Relaxed structures from a DFT study of an O vacancy holding one H in amorphous Ga-Zn oxide (Ga:Zn = 1:5)

They can include metastable forms and reference structures, such as a clean host or a free molecule. Learned potentials proposed many of the starting structures, and made any amorphous part.

A periodic cell (Ga12HO77Zn60, charge +1), relaxed in r2SCAN:
150
Lattice="12.3414 0 0 0 12.3414 0 0 0 12.3414" pbc="T T T"
Zn 3.524 7.521 0.012
Zn 6.304 2.535 0.335
Zn 3.157 10.204 0.287
Ga 0.243 11.657 0.316
Zn 2.784 2.72 0.627
O 0.862 3.823 0.551
Zn 6.378 10.879 0.617
O 4.501 11.541 0.698
O 4.857 3.724 0.754
Zn 11.903 8.289 0.823
O 8.069 2.162 0.908
Zn 8.66 8.163 0.94
Ga 1.561 5.463 1.059
O 9.643 12.016 1.13
O 6.856 9.034 1.319
Zn 9.154 3.782 1.357
O 0.055 0.709 1.482
O 0.185 6.601 1.452
Ga 6.244 7.275 1.473
O 2.862 8.695 1.469
O 0.037 10.155 1.461
O 7.87 6.447 1.649
Ga 8.327 0.683 2.009
O 10.209 8.586 1.956
Zn 0.249 2.735 2.104
Zn 10.448 10.531 2.119
Zn 4.53 4.924 2.215
O 7 11.804 2.211
O 2.361 2.378 2.401
O 10.927 3.744 2.457
O 2.631 5.308 2.566
Zn 1.55 9.737 2.634
Zn 11.485 5.587 2.698
Zn 4.345 11.744 2.67
O 5.01 6.89 2.777
Zn 1.595 0.668 2.879
Zn 11.066 0.58 3.069
O 8.224 3.909 3.241
Zn 3.942 8.533 3.153
Zn 7.013 10.036 3.166
O 2.382 11.392 3.303
Zn 8.266 5.849 3.421
O 5.053 10.079 3.51
O 4.697 1.014 3.616
O 9.166 1.216 3.596
Zn 3.716 2.618 3.833
Ga 9.997 8.177 3.803
O 0.148 1.573 3.886
O 4.978 4.152 3.919
O 10.445 11.296 3.917
Zn 9.8 3.047 3.979
O 10.132 6.296 4.022
O 8.318 8.851 4.066
O 2.311 8.892 4.312
Zn 6.747 3.587 4.437
Ga 2.301 5.198 4.406
O 0.532 5.814 4.435
Zn 5.193 6.114 4.643
O 11.456 8.732 4.72
Zn 6.048 0.589 4.796
Zn 0.75 7.763 4.833
O 7.06 5.887 4.948
O 7.062 11.314 5.144
Zn 8.944 12.185 5.109
O 2.375 3.484 5.153
Zn 2.352 10.906 5.227
Zn 0.484 2.716 5.307
O 10.878 3.347 5.549
Zn 11.235 5.298 5.452
O 3.47 6.179 5.496
Zn 5.181 10.39 5.476
Zn 11.307 10.526 5.467
O 6.436 2.226 5.759
Zn 8.012 9.686 5.791
O 5.2 8.558 6.052
Zn 3.286 8.119 6.222
O 0.667 11.052 6.324
O 3.829 11.472 6.343
Ga 7.513 6.553 6.566
O 9.641 10.617 6.568
O 1.375 7.928 6.684
O 8.78 0.972 6.795
Zn 10.309 2.147 7.002
O 0.94 2.278 7.143
Zn 2.774 3.159 7.093
O 8.003 8.237 7.082
Ga 7.132 1.641 7.346
O 8.688 5.379 7.345
O 11.848 5.36 7.342
Zn 0.581 0.33 7.408
Zn 4.106 5.821 7.586
Zn 0.598 9.48 7.569
O 6.033 6.013 7.656
Zn 1.227 6.308 7.663
Zn 9.63 8.987 7.828
Zn 4.298 0.117 7.949
Zn 5.644 8.185 7.886
O 11.119 0.655 8.095
O 2.537 4.868 8.141
O 6.222 0.302 8.217
Ga 10.225 5.236 8.243
O 3.736 7.648 8.217
Zn 9.456 11.911 8.233
Zn 0.005 3.523 8.298
O 3.781 2.091 8.386
O 11.387 8.61 8.443
O 10.318 3.416 8.565
Zn 7.202 4.77 8.652
O 7.216 2.864 8.783
O 1.261 0.5 9.311
O 1.418 9.879 9.26
O 9.334 10.218 9.36
Zn 2.561 8.328 9.549
Zn 5.258 2.602 9.608
O 1.142 6.851 9.63
O 6.284 8.585 9.622
Zn 2.216 2.171 9.728
Zn 9.137 2.438 9.775
O 10.459 6.163 9.809
O 3.944 11.602 9.812
Zn 11.756 0.942 9.939
Ga 11.782 7.478 9.858
O 8.797 0.556 9.992
Ga 2.096 11.357 10.028
Zn 6.917 0.154 10.063
O 0.774 3.587 10.055
H 4.846 4.344 10.068
Zn 1.925 5.133 10.169
Zn 5.054 9.991 10.301
Zn 11.003 10.053 10.31
O 7.561 5.388 10.441
Zn 7.927 9.456 10.363
Zn 6.587 7.047 10.733
O 5.891 1.505 11.097
O 10.701 2.108 11.095
O 3.585 8.985 11.093
O 6.699 10.827 11.077
Ga 9.152 5.982 11.175
O 11.454 11.693 11.186
O 3.176 2.009 11.338
O 11.517 8.508 11.325
O 8.488 7.758 11.406
Zn 4.254 0.438 11.544
Zn 11.661 3.685 11.645
Zn 4.647 4.899 11.59
Zn 9.76 0.433 11.719
O 2.728 5.743 11.921
O 1.884 11.449 11.871
O 10.001 4.774 12.241
O 5.361 6.702 12.243

A periodic cell (Ga12HO77Zn60, charge +1), relaxed in HSE06:
150
Lattice="12.3414 0 0 0 12.3414 0 0 0 12.3414" pbc="T T T"
Zn 3.527 7.526 0.017
Zn 6.297 2.529 0.333
Zn 3.16 10.202 0.272
Ga 0.244 11.647 0.313
Zn 2.777 2.736 0.623
O 0.864 3.831 0.553
Zn 6.368 10.871 0.62
O 4.497 11.538 0.7
O 4.855 3.729 0.754
Zn 11.896 8.287 0.815
O 8.059 2.168 0.923
Zn 8.647 8.154 0.954
Ga 1.559 5.467 1.062
O 9.659 12.033 1.141
O 6.849 9.028 1.323
Zn 9.153 3.784 1.357
O 0.059 0.7 1.472
O 0.188 6.602 1.452
Ga 6.24 7.276 1.484
O 2.865 8.705 1.468
O 0.041 10.151 1.458
O 7.858 6.451 1.668
Ga 8.332 0.687 2.01
O 10.207 8.59 1.95
Zn 0.253 2.731 2.098
Zn 10.456 10.53 2.12
Zn 4.522 4.923 2.221
O 7.019 11.801 2.197
O 2.362 2.369 2.396
O 10.931 3.747 2.448
O 2.622 5.3 2.568
Zn 1.559 9.743 2.635
Zn 11.485 5.591 2.699
Zn 4.34 11.742 2.676
O 5.004 6.891 2.777
Zn 1.581 0.668 2.87
Zn 11.059 0.583 3.055
Zn 3.939 8.542 3.151
Zn 7.011 10.045 3.167
O 8.229 3.915 3.253
O 2.375 11.398 3.306
Zn 8.27 5.848 3.438
O 5.055 10.081 3.512
O 4.699 1.008 3.62
O 9.163 1.218 3.597
Zn 3.717 2.612 3.823
Ga 10.006 8.181 3.794
O 0.137 1.578 3.874
O 4.978 4.151 3.917
O 10.449 11.303 3.912
Zn 9.809 3.047 3.97
O 10.137 6.306 4.02
O 8.333 8.859 4.054
O 2.314 8.894 4.317
Zn 6.745 3.595 4.443
Ga 2.301 5.19 4.407
O 0.538 5.812 4.441
Zn 5.194 6.112 4.636
O 11.463 8.736 4.704
Zn 6.043 0.594 4.808
Zn 0.753 7.765 4.84
O 7.058 5.889 4.96
O 2.372 3.48 5.148
O 7.06 11.312 5.147
Zn 8.94 12.184 5.109
Zn 2.348 10.918 5.229
Zn 0.482 2.711 5.3
O 10.879 3.35 5.548
Zn 11.242 5.298 5.453
O 3.47 6.167 5.495
Zn 5.182 10.377 5.478
Zn 11.307 10.526 5.454
O 6.449 2.226 5.763
Zn 8.023 9.678 5.782
O 5.201 8.553 6.059
Zn 3.288 8.105 6.219
O 0.662 11.053 6.327
O 3.836 11.474 6.335
Ga 7.515 6.549 6.574
O 9.642 10.62 6.561
O 1.375 7.925 6.687
O 8.779 0.979 6.797
Zn 10.305 2.154 7.005
O 0.927 2.277 7.138
Zn 2.759 3.153 7.092
O 8.02 8.228 7.07
Ga 7.136 1.645 7.348
O 11.84 5.366 7.346
Zn 0.571 0.33 7.416
O 8.689 5.381 7.355
Zn 4.102 5.821 7.584
Zn 0.604 9.476 7.57
O 6.034 6.012 7.655
Zn 1.225 6.307 7.666
Zn 9.632 9.003 7.826
Zn 4.304 0.114 7.947
Zn 5.637 8.161 7.892
O 11.113 0.66 8.1
O 2.535 4.862 8.136
O 6.225 0.314 8.221
Ga 10.224 5.233 8.246
O 3.73 7.64 8.216
Zn 9.454 11.916 8.23
Zn 0.011 3.533 8.297
O 3.775 2.086 8.38
O 11.387 8.618 8.45
O 10.322 3.419 8.568
Zn 7.204 4.775 8.659
O 7.208 2.869 8.776
O 1.26 0.492 9.312
O 1.431 9.881 9.251
O 9.331 10.221 9.361
Zn 2.557 8.326 9.549
Zn 5.262 2.588 9.593
O 1.135 6.849 9.629
O 6.286 8.583 9.62
Zn 2.22 2.159 9.733
Zn 9.151 2.433 9.78
O 10.455 6.168 9.803
O 3.94 11.594 9.808
Zn 11.756 0.927 9.941
Ga 11.78 7.478 9.851
O 8.798 0.561 10.002
Ga 2.097 11.354 10.025
Zn 6.92 0.159 10.071
O 0.78 3.587 10.052
H 4.835 4.354 10.063
Zn 1.924 5.136 10.166
Zn 5.057 9.987 10.301
Zn 11.001 10.046 10.308
O 7.565 5.397 10.441
Zn 7.921 9.46 10.36
Zn 6.598 7.057 10.749
O 5.883 1.505 11.097
O 10.712 2.106 11.095
O 3.59 8.977 11.089
O 6.696 10.827 11.078
Ga 9.153 5.987 11.169
O 11.455 11.683 11.189
O 3.162 1.99 11.349
O 11.52 8.5 11.316
O 8.495 7.758 11.414
Zn 4.252 0.431 11.538
Zn 11.663 3.688 11.64
Zn 4.647 4.91 11.601
Zn 9.777 0.437 11.725
O 2.723 5.75 11.926
O 1.875 11.434 11.862
O 9.995 4.778 12.233
O 5.364 6.709 12.252

A periodic cell (Ga12HO77Zn60, net moment 1 μB), relaxed in r2SCAN:
150
Lattice="12.3414 0 0 0 12.3414 0 0 0 12.3414" pbc="T T T"
Zn 3.445 7.633 0.049
Zn 6.278 2.686 0.25
Zn 3.165 10.286 0.304
Ga 0.235 11.668 0.304
Zn 2.716 2.79 0.585
O 0.844 3.87 0.584
Zn 6.371 10.936 0.624
O 4.824 3.857 0.7
O 4.505 11.62 0.712
Zn 11.852 8.308 0.833
O 8.019 2.233 0.869
Zn 8.622 8.185 0.92
Ga 1.468 5.537 1.147
O 9.605 12.068 1.115
Zn 9.157 3.825 1.331
O 6.841 9.097 1.32
O 0.036 0.723 1.467
Ga 6.196 7.348 1.487
O 2.842 8.809 1.501
O 0.003 10.184 1.458
O 0.105 6.663 1.576
O 7.813 6.502 1.652
O 10.153 8.667 1.923
Ga 8.289 0.761 1.97
Zn 0.222 2.756 2.098
Zn 10.42 10.596 2.108
Zn 4.46 4.987 2.224
O 6.986 11.863 2.227
O 2.375 2.381 2.365
O 10.901 3.766 2.447
O 2.569 5.347 2.63
Zn 1.493 9.773 2.656
Zn 4.322 11.789 2.691
Zn 11.473 5.584 2.823
O 4.977 6.946 2.801
Zn 1.581 0.699 2.876
Zn 11.041 0.63 3.062
O 8.213 3.958 3.197
Zn 3.906 8.582 3.179
Zn 7.012 10.086 3.168
O 2.36 11.422 3.315
Zn 8.223 5.897 3.418
O 5.047 10.118 3.498
O 9.146 1.259 3.556
O 4.657 1.02 3.7
Zn 3.704 2.656 3.802
Ga 9.984 8.226 3.764
O 0.135 1.616 3.861
O 4.962 4.184 3.893
O 10.425 11.34 3.925
Zn 9.762 3.091 3.978
O 10.07 6.366 3.98
O 8.303 8.889 4.062
O 2.278 8.919 4.315
Zn 6.737 3.662 4.415
Ga 2.24 5.232 4.458
O 0.451 5.815 4.524
O 11.477 8.78 4.63
Zn 5.192 6.184 4.661
Zn 6.077 0.618 4.804
Zn 0.731 7.764 4.859
O 7.042 5.854 4.981
O 2.336 3.489 5.105
Zn 8.93 12.191 5.055
Zn 2.343 10.882 5.229
O 7.058 11.315 5.179
Zn 0.415 2.801 5.279
O 10.838 3.364 5.541
O 3.463 6.195 5.505
Zn 5.195 10.366 5.459
Zn 11.294 10.529 5.465
Zn 10.994 5.39 5.577
O 6.537 2.26 5.713
Zn 8.011 9.643 5.816
O 5.21 8.522 6.007
Zn 3.308 8.12 6.262
O 0.658 11.055 6.315
O 3.836 11.397 6.364
Ga 7.639 6.417 6.613
O 9.651 10.518 6.583
O 8.839 0.904 6.748
O 1.401 7.971 6.695
O 9.288 5.671 6.823
Zn 10.364 2.134 7.013
Zn 2.746 3.132 7.01
O 0.901 2.266 7.09
O 7.928 8.19 7.134
Ga 7.282 1.757 7.303
Zn 0.598 0.343 7.385
O 11.97 5.353 7.379
Zn 4.188 5.776 7.572
Zn 1.296 6.314 7.626
Zn 0.594 9.503 7.581
O 6.16 5.928 7.7
Zn 5.76 8.143 7.838
Zn 4.273 0.108 7.904
Zn 9.612 8.906 7.853
O 2.571 4.845 8.006
O 11.13 0.604 8.088
Ga 10.302 5.203 8.23
O 3.83 7.606 8.215
Zn 9.489 11.858 8.204
O 6.148 0.677 8.315
O 3.632 2.007 8.31
Zn 0.166 3.606 8.293
O 11.401 8.628 8.484
O 7.79 3.019 8.562
O 10.51 3.413 8.554
Zn 6.675 4.509 8.98
O 1.503 9.876 9.224
O 1.262 0.485 9.303
Zn 5.223 2.392 9.388
O 9.326 10.191 9.354
Zn 2.631 8.317 9.524
O 1.213 6.837 9.607
O 6.27 8.637 9.615
Zn 2.187 2.177 9.728
Zn 9.279 2.451 9.751
O 10.413 6.2 9.764
Ga 11.84 7.429 9.845
O 3.973 11.649 9.803
Zn 11.768 0.892 9.92
O 8.851 0.55 9.969
Ga 2.127 11.36 10.02
Zn 6.979 0.227 10.105
O 0.877 3.679 10.083
H 4.032 5.026 10.097
Zn 2.158 5.164 10.145
Zn 5.058 10.034 10.295
Zn 11.003 9.996 10.293
Zn 7.911 9.483 10.372
O 7.469 5.434 10.466
Zn 6.534 7.108 10.752
O 5.893 1.581 11.056
O 10.774 2.094 11.09
Ga 9.109 5.988 11.131
O 3.576 9.063 11.094
O 6.706 10.886 11.078
O 11.443 11.646 11.176
O 3.162 2.029 11.332
O 11.559 8.462 11.314
O 8.472 7.773 11.39
Zn 4.274 0.499 11.549
Zn 11.713 3.712 11.591
Zn 4.467 5.075 11.627
Zn 9.781 0.424 11.696
O 1.877 11.487 11.857
O 2.583 5.932 12.08
O 9.98 4.762 12.162
O 5.306 6.829 12.263

A periodic cell (Ga12HO77Zn60, net moment 1 μB), relaxed in HSE06:
150
Lattice="12.3414 0 0 0 12.3414 0 0 0 12.3414" pbc="T T T"
Zn 3.452 7.636 0.059
Zn 6.272 2.679 0.248
Zn 3.165 10.282 0.29
Ga 0.235 11.658 0.3
Zn 2.718 2.809 0.577
O 0.848 3.88 0.579
Zn 6.362 10.929 0.627
O 4.815 3.855 0.696
O 4.5 11.612 0.715
Zn 11.844 8.304 0.826
O 8.01 2.239 0.886
Zn 8.61 8.177 0.936
Ga 1.469 5.541 1.147
O 9.618 12.082 1.125
Zn 9.162 3.827 1.329
O 6.833 9.091 1.325
O 0.038 0.713 1.457
Ga 6.192 7.348 1.498
O 2.848 8.817 1.503
O 0.007 10.179 1.454
O 0.109 6.662 1.573
O 7.801 6.506 1.67
O 10.152 8.668 1.922
Ga 8.295 0.763 1.972
Zn 0.229 2.754 2.085
Zn 10.427 10.594 2.108
Zn 4.451 4.984 2.224
O 7.002 11.86 2.214
O 2.378 2.37 2.353
O 10.908 3.771 2.438
O 2.56 5.335 2.631
Zn 1.504 9.781 2.654
Zn 4.316 11.787 2.697
Zn 11.477 5.591 2.827
O 4.969 6.945 2.798
Zn 1.568 0.7 2.863
Zn 11.036 0.633 3.05
O 8.221 3.961 3.207
Zn 3.904 8.588 3.183
Zn 7.007 10.094 3.171
O 2.353 11.43 3.317
Zn 8.228 5.892 3.43
O 5.046 10.12 3.504
O 9.143 1.258 3.557
O 4.664 1.018 3.698
O 0.125 1.626 3.845
Zn 3.702 2.65 3.79
Ga 9.988 8.228 3.76
O 4.968 4.178 3.882
O 10.432 11.346 3.92
Zn 9.776 3.087 3.965
O 10.073 6.374 3.979
O 8.315 8.899 4.054
O 2.276 8.925 4.318
Zn 6.741 3.662 4.417
Ga 2.24 5.227 4.458
O 0.458 5.817 4.527
Zn 5.19 6.158 4.646
O 11.474 8.777 4.633
Zn 6.074 0.627 4.813
Zn 0.734 7.77 4.867
O 7.041 5.855 4.988
O 2.337 3.486 5.098
Zn 8.928 12.189 5.058
Zn 2.335 10.891 5.23
O 7.054 11.316 5.179
Zn 0.415 2.794 5.273
O 10.839 3.367 5.539
O 3.465 6.185 5.498
Zn 5.189 10.368 5.464
Zn 11.29 10.528 5.456
Zn 10.993 5.389 5.582
O 6.545 2.262 5.718
Zn 8.012 9.638 5.809
O 5.211 8.536 6.026
Zn 3.319 8.097 6.268
O 0.65 11.055 6.32
O 3.835 11.413 6.356
Ga 7.644 6.417 6.613
O 9.645 10.526 6.576
O 8.833 0.912 6.748
O 1.41 7.967 6.698
O 9.289 5.673 6.829
Zn 10.35 2.148 7.017
Zn 2.736 3.127 7.007
O 0.893 2.265 7.085
O 7.939 8.186 7.125
Ga 7.282 1.766 7.309
Zn 0.585 0.344 7.393
O 11.968 5.36 7.382
Zn 4.195 5.77 7.598
Zn 1.3 6.31 7.628
Zn 0.606 9.497 7.583
O 6.172 5.932 7.699
Zn 5.764 8.125 7.845
Zn 9.615 8.925 7.848
Zn 4.276 0.111 7.906
O 2.572 4.838 7.997
O 11.12 0.613 8.091
Ga 10.304 5.205 8.228
O 3.831 7.595 8.223
Zn 9.483 11.867 8.202
O 6.15 0.687 8.317
O 3.621 1.997 8.304
Zn 0.165 3.612 8.286
O 7.807 3.027 8.547
O 11.403 8.636 8.487
O 10.515 3.423 8.557
Zn 6.69 4.513 8.988
O 1.517 9.875 9.218
O 1.255 0.474 9.304
Zn 5.202 2.393 9.397
O 9.324 10.195 9.354
Zn 2.629 8.311 9.527
O 1.205 6.835 9.608
O 6.275 8.636 9.617
Zn 2.186 2.163 9.728
Zn 9.283 2.447 9.747
O 10.411 6.205 9.757
Ga 11.837 7.432 9.837
O 3.969 11.639 9.8
Zn 11.762 0.879 9.921
O 8.847 0.553 9.982
Ga 2.127 11.356 10.016
Zn 6.975 0.235 10.111
O 0.881 3.673 10.074
H 4.021 5.008 10.091
Zn 2.147 5.163 10.144
Zn 5.061 10.03 10.296
Zn 10.999 9.99 10.293
Zn 7.907 9.489 10.369
O 7.478 5.442 10.474
Zn 6.55 7.117 10.767
O 5.881 1.573 11.066
O 10.78 2.094 11.088
Ga 9.115 5.996 11.126
O 3.582 9.054 11.094
O 6.702 10.887 11.079
O 11.442 11.639 11.18
O 3.148 2.009 11.336
O 11.559 8.455 11.307
O 8.482 7.777 11.4
Zn 4.267 0.488 11.547
Zn 11.715 3.714 11.582
Zn 4.466 5.09 11.634
Zn 9.795 0.433 11.702
O 1.868 11.471 11.848
O 2.585 5.938 12.086
O 9.98 4.771 12.156
O 5.313 6.831 12.271

A periodic cell (Ga12HO77Zn60, charge -1), relaxed in r2SCAN:
150
Lattice="12.3414 0 0 0 12.3414 0 0 0 12.3414" pbc="T T T"
O 5.307 6.856 0.01
Zn 3.478 7.638 0.091
Zn 6.244 2.766 0.183
Zn 3.178 10.288 0.344
Ga 0.235 11.675 0.287
Zn 2.809 2.892 0.552
O 0.845 3.886 0.553
O 4.75 3.922 0.588
Zn 6.399 10.937 0.612
O 4.53 11.62 0.711
Zn 11.831 8.324 0.825
O 7.956 2.262 0.87
Zn 8.633 8.165 0.918
Ga 1.43 5.557 1.139
O 9.549 12.064 1.086
Zn 9.143 3.821 1.333
O 6.878 9.124 1.337
O 0.022 0.73 1.443
O 12.322 10.198 1.438
Ga 6.204 7.39 1.546
O 2.846 8.806 1.528
O 0.064 6.674 1.563
O 7.812 6.515 1.686
O 10.151 8.681 1.935
Ga 8.258 0.781 1.958
Zn 0.257 2.762 2.068
Zn 10.388 10.614 2.088
Zn 4.476 5.051 2.157
O 6.963 11.876 2.233
O 2.392 2.389 2.311
O 10.909 3.746 2.424
O 2.559 5.31 2.567
Zn 1.469 9.795 2.627
Zn 4.347 11.762 2.708
Zn 1.613 0.712 2.828
Zn 11.427 5.584 2.793
O 4.991 6.952 2.846
Zn 11.061 0.641 3.05
O 8.233 3.952 3.205
Zn 6.996 10.1 3.183
Zn 3.844 8.519 3.263
O 2.379 11.437 3.271
Zn 8.196 5.893 3.447
O 9.161 1.258 3.526
O 5.032 10.07 3.536
O 4.653 1.024 3.691
O 0.167 1.622 3.83
Zn 3.707 2.671 3.757
O 4.997 4.168 3.801
Ga 9.981 8.23 3.778
O 10.456 11.344 3.907
Zn 9.789 3.088 3.973
O 10.048 6.37 3.953
O 8.311 8.926 4.062
O 2.176 8.976 4.274
Zn 6.743 3.62 4.389
Ga 2.2 5.237 4.383
O 0.418 5.823 4.475
Zn 5.179 6.077 4.714
O 11.444 8.739 4.725
Zn 6.006 0.592 4.864
Zn 0.754 7.766 4.904
O 7.043 5.835 5.022
Zn 8.941 12.195 5.038
O 2.354 3.511 5.084
Zn 2.358 10.842 5.196
O 7.051 11.325 5.187
Zn 0.448 2.788 5.264
O 3.386 6.304 5.26
O 10.874 3.36 5.525
Zn 5.189 10.283 5.5
Zn 11.321 10.536 5.456
Zn 11.048 5.399 5.558
O 6.512 2.258 5.718
Zn 8.023 9.687 5.819
O 5.203 8.505 6.167
O 0.683 11.049 6.315
O 3.857 11.427 6.301
Zn 3.403 7.853 6.463
Ga 7.745 6.451 6.61
O 9.675 10.589 6.566
O 8.862 0.932 6.711
O 1.465 7.934 6.736
O 9.399 5.689 6.769
Zn 10.397 2.149 7.011
Zn 2.786 3.163 6.995
O 0.923 2.251 7.068
O 8.049 8.231 7.078
Ga 7.313 1.774 7.287
Zn 0.616 0.338 7.386
O 12.046 5.361 7.374
Zn 0.664 9.492 7.572
Zn 1.417 6.267 7.671
O 6.435 6.054 7.833
Zn 9.675 8.943 7.812
Zn 4.259 0.068 7.88
Zn 5.774 7.954 7.932
O 11.141 0.612 8.091
O 2.563 4.762 8.117
Ga 10.37 5.198 8.201
Zn 9.496 11.873 8.19
O 6.147 0.711 8.295
O 3.555 1.907 8.264
Zn 0.248 3.623 8.268
O 3.833 7.399 8.396
O 7.899 3.022 8.507
O 10.582 3.417 8.55
O 11.439 8.687 8.495
H 5.293 3.835 8.701
Zn 6.827 4.534 8.947
Zn 4.157 5.563 9.015
O 1.575 9.859 9.21
O 1.253 0.448 9.313
Zn 5.163 2.319 9.326
O 9.309 10.187 9.341
O 1.166 6.827 9.647
Zn 2.623 8.281 9.607
Zn 2.178 2.155 9.712
Zn 9.316 2.443 9.72
O 10.389 6.206 9.738
O 6.268 8.575 9.683
Ga 11.807 7.445 9.837
O 4.005 11.633 9.799
O 8.843 0.541 9.935
Zn 11.775 0.902 9.922
Ga 2.159 11.347 10.029
Zn 6.97 0.226 10.089
O 0.812 3.607 10.118
Zn 1.964 5.139 10.333
Zn 7.912 9.426 10.35
Zn 5.075 10.004 10.314
Zn 10.988 10.01 10.273
O 7.478 5.301 10.601
Zn 6.498 6.994 10.787
O 5.882 1.615 11.005
O 10.741 2.071 11.098
Ga 9.117 5.959 11.137
O 3.581 9.078 11.132
O 6.727 10.884 11.063
O 11.437 11.646 11.167
O 3.129 1.978 11.325
O 11.515 8.472 11.31
Zn 4.444 5.154 11.427
O 8.464 7.729 11.395
Zn 4.288 0.497 11.553
Zn 11.678 3.685 11.612
Zn 9.755 0.393 11.666
O 1.881 11.463 11.862
O 2.534 5.981 12.08
O 10.012 4.767 12.188

A periodic cell (Ga12HO77Zn60, charge -1), relaxed in HSE06:
150
Lattice="12.3414 0 0 0 12.3414 0 0 0 12.3414" pbc="T T T"
O 5.313 6.854 0.013
Zn 3.483 7.633 0.092
Zn 6.242 2.752 0.189
Zn 3.184 10.282 0.325
Ga 0.237 11.662 0.286
Zn 2.807 2.896 0.553
O 0.843 3.891 0.551
O 4.751 3.913 0.595
Zn 6.389 10.929 0.618
O 4.526 11.615 0.713
Zn 11.825 8.318 0.82
O 7.954 2.262 0.884
Zn 8.621 8.161 0.937
Ga 1.431 5.556 1.134
O 9.566 12.073 1.097
Zn 9.147 3.821 1.332
O 6.867 9.117 1.344
O 0.027 0.718 1.437
O 12.326 10.19 1.436
O 2.855 8.81 1.523
O 0.068 6.669 1.557
Ga 6.199 7.386 1.55
O 7.801 6.518 1.7
O 10.152 8.678 1.936
Ga 8.268 0.779 1.96
Zn 0.26 2.76 2.061
Zn 10.397 10.608 2.093
Zn 4.464 5.046 2.159
O 6.981 11.873 2.222
O 2.392 2.382 2.309
O 10.914 3.752 2.417
O 2.548 5.3 2.567
Zn 1.485 9.8 2.622
Zn 4.338 11.762 2.713
Zn 1.598 0.712 2.821
Zn 11.434 5.59 2.801
O 4.983 6.95 2.839
Zn 11.057 0.641 3.039
O 8.238 3.953 3.213
Zn 6.991 10.106 3.186
Zn 3.845 8.53 3.259
O 2.372 11.444 3.273
O 9.161 1.256 3.528
Zn 8.204 5.888 3.454
O 5.03 10.075 3.543
O 4.66 1.022 3.688
O 0.156 1.63 3.82
Zn 3.706 2.666 3.752
O 4.998 4.164 3.796
Ga 9.986 8.23 3.778
O 10.463 11.349 3.904
Zn 9.8 3.085 3.962
O 10.051 6.376 3.955
O 8.323 8.936 4.053
O 2.176 8.981 4.274
Zn 6.744 3.63 4.395
Ga 2.198 5.232 4.382
O 0.422 5.823 4.48
Zn 5.174 6.064 4.697
O 11.44 8.736 4.73
Zn 6.012 0.602 4.862
Zn 0.757 7.771 4.909
O 7.04 5.839 5.023
Zn 8.943 12.195 5.044
O 2.353 3.51 5.081
Zn 2.349 10.851 5.197
O 7.05 11.326 5.188
Zn 0.447 2.782 5.261
O 3.384 6.295 5.255
Zn 11.318 10.535 5.449
O 10.874 3.362 5.523
Zn 5.184 10.29 5.507
Zn 11.042 5.395 5.565
O 6.527 2.259 5.72
Zn 8.031 9.682 5.81
O 5.2 8.521 6.183
O 0.675 11.051 6.321
O 3.853 11.438 6.297
Zn 3.409 7.837 6.463
Ga 7.745 6.453 6.606
O 9.672 10.598 6.562
O 8.861 0.939 6.716
O 1.47 7.933 6.737
O 9.386 5.674 6.778
Zn 10.389 2.162 7.016
Zn 2.774 3.163 6.997
O 0.914 2.255 7.067
O 8.068 8.224 7.064
Ga 7.314 1.776 7.29
Zn 0.605 0.342 7.396
O 12.034 5.37 7.38
Zn 0.674 9.488 7.575
Zn 1.405 6.272 7.678
O 6.436 6.053 7.824
Zn 9.678 8.963 7.81
Zn 4.258 0.072 7.882
Zn 5.768 7.942 7.936
O 11.135 0.622 8.098
O 2.547 4.759 8.113
Ga 10.366 5.202 8.203
Zn 9.495 11.88 8.191
O 6.15 0.712 8.293
O 3.554 1.909 8.264
Zn 0.242 3.631 8.266
O 3.829 7.393 8.395
O 7.894 3.014 8.515
O 11.441 8.693 8.5
O 10.577 3.427 8.555
H 5.305 3.837 8.671
Zn 6.856 4.549 8.943
Zn 4.157 5.551 8.985
O 1.59 9.86 9.205
O 1.253 0.443 9.315
Zn 5.17 2.319 9.314
O 9.311 10.19 9.343
Zn 2.622 8.276 9.608
Zn 2.184 2.148 9.72
Zn 9.321 2.434 9.721
O 10.384 6.214 9.733
O 1.155 6.828 9.651
O 6.275 8.58 9.677
Ga 11.801 7.449 9.833
O 4 11.627 9.796
Zn 11.777 0.893 9.926
O 8.84 0.541 9.95
Ga 2.157 11.346 10.026
Zn 6.968 0.234 10.095
O 0.813 3.603 10.113
Zn 1.954 5.142 10.33
Zn 5.078 10.001 10.311
Zn 10.988 10.005 10.275
Zn 7.91 9.436 10.351
O 7.484 5.319 10.596
Zn 6.51 7.011 10.799
O 5.872 1.619 11.005
O 10.748 2.069 11.1
Ga 9.119 5.971 11.135
O 3.592 9.066 11.129
O 6.722 10.887 11.066
O 11.44 11.64 11.17
O 3.11 1.953 11.341
O 11.514 8.467 11.306
Zn 4.452 5.144 11.432
O 8.473 7.737 11.407
Zn 4.286 0.488 11.546
Zn 11.678 3.687 11.606
Zn 9.773 0.399 11.673
O 1.872 11.441 11.853
O 2.535 5.979 12.082
O 10.005 4.774 12.179
